Relaxed structures: Fm-3m Ca(110) on Pm-3m Ca3SnO(110)

3 cells of Ca(110) on 2 of Ca3SnO(110), with [1-1-2] along [1-10]; the film is strained by +0.0% and +0.0% in the plane and +0.1% along its normal. The learned potential PET-MAD placed the film on the substrate, for up to three pairs of terminations. DFT then relaxed up to 6 Å on each side of the interface, with the rest of the substrate held and the rest of the film rigid, and the same atoms of each slab alone.

The interface (Ca60O14Sn14), relaxed in r2SCAN+rVV10:
88
Lattice="0 6.8006 0 -9.6175 0 0 0 0 48" pbc="T T F"
Ca -7.22 5.445 6.862
Ca -2.411 5.445 6.862
Ca -4.812 3.309 8.172
Ca -0.003 3.309 8.172
O -7.22 3.603 8.216
O -2.411 3.603 8.216
Sn -4.813 6.731 8.268
Sn -0.004 6.731 8.268
Ca -7.214 1.62 9.704
Ca -2.405 1.62 9.704
Ca -7.214 5.021 10.047
Ca -2.405 5.021 10.047
Ca -4.81 0.031 11.609
Ca -0.001 0.031 11.609
Sn -4.811 3.364 11.626
Sn -0.003 3.364 11.626
O -7.216 6.799 11.639
O -2.408 6.799 11.639
Ca -7.213 1.7 13.298
Ca -2.404 1.7 13.298
Ca -7.213 5.101 13.298
Ca -2.404 5.101 13.298
Sn -4.809 0 14.998
Sn 0 0 14.998
O -7.213 3.4 14.998
Ca -4.809 3.4 14.998
O -2.404 3.4 14.998
Ca 0 3.4 14.998
Ca -7.213 1.7 16.698
Ca -2.404 1.7 16.698
Ca -7.213 5.101 16.698
Ca -2.404 5.101 16.698
O -7.213 0 18.398
Ca -4.809 0 18.398
O -2.404 0 18.398
Ca 0 0 18.398
Sn -4.809 3.4 18.398
Sn 0 3.4 18.398
Ca -7.213 1.7 20.099
Ca -2.404 1.7 20.099
Ca -7.213 5.101 20.099
Ca -2.404 5.101 20.099
Sn -4.809 0 21.799
Sn 0 0 21.799
O -7.213 3.4 21.799
Ca -4.809 3.4 21.799
O -2.404 3.4 21.799
Ca 0 3.4 21.799
Ca -7.213 1.7 23.499
Ca -2.404 1.7 23.499
Ca -7.213 5.101 23.499
Ca -2.404 5.101 23.499
Ca -4.809 6.799 25.149
O -2.429 0.01 25.194
Ca -0.001 0 25.211
Sn -4.809 3.399 25.218
Sn -0.002 3.399 25.153
O -7.19 6.789 25.192
Ca -2.489 1.752 26.813
Ca -7.132 5.043 26.809
Ca -7.134 1.643 27.014
Ca -2.482 5.153 27.015
Ca -9.616 3.39 28.31
Sn -0.004 6.799 28.486
O -7.263 3.436 28.626
O -2.354 3.361 28.638
Sn -4.812 6.798 28.64
Ca -4.812 3.399 28.879
Ca -2.247 1.534 30.047
Ca -7.387 5.255 30.035
Ca -7.766 1.945 30.749
Ca -1.841 4.835 30.73
Ca -4.811 6.759 31.865
Ca -4.765 3.348 33.239
Ca -1.469 1.201 33.507
Ca -8.086 5.427 33.505
Ca -7.874 2.1 35.294
Ca -1.637 4.513 35.315
Ca -4.752 6.718 35.493
Ca -1.545 1.04 37.325
Ca -4.751 3.307 37.325
Ca -7.956 5.574 37.325
Ca -7.963 2.17 39.26
Ca -1.551 4.437 39.26
Ca -4.757 6.703 39.26
Ca -1.552 1.038 41.153
Ca -4.758 3.305 41.153
Ca -7.963 5.572 41.153

The strained slab of Fm-3m Ca(110) alone (Ca18), relaxed in r2SCAN+rVV10:
18
Lattice="0 6.8006 0 -9.6175 0 0 0 0 23.04" pbc="T T F"
Ca -7.979 2.172 6.722
Ca -1.562 4.447 6.722
Ca -4.768 6.713 6.717
Ca -1.56 1.041 8.6
Ca -4.766 3.308 8.595
Ca -7.97 5.572 8.596
Ca -7.961 2.173 10.517
Ca -1.55 4.439 10.519
Ca -4.756 6.705 10.517
Ca -1.545 1.039 12.494
Ca -4.75 3.306 12.494
Ca -7.956 5.573 12.494
Ca -7.962 2.168 14.429
Ca -1.551 4.435 14.429
Ca -4.756 6.702 14.429
Ca -1.552 1.036 16.323
Ca -4.758 3.303 16.323
Ca -7.963 5.57 16.323
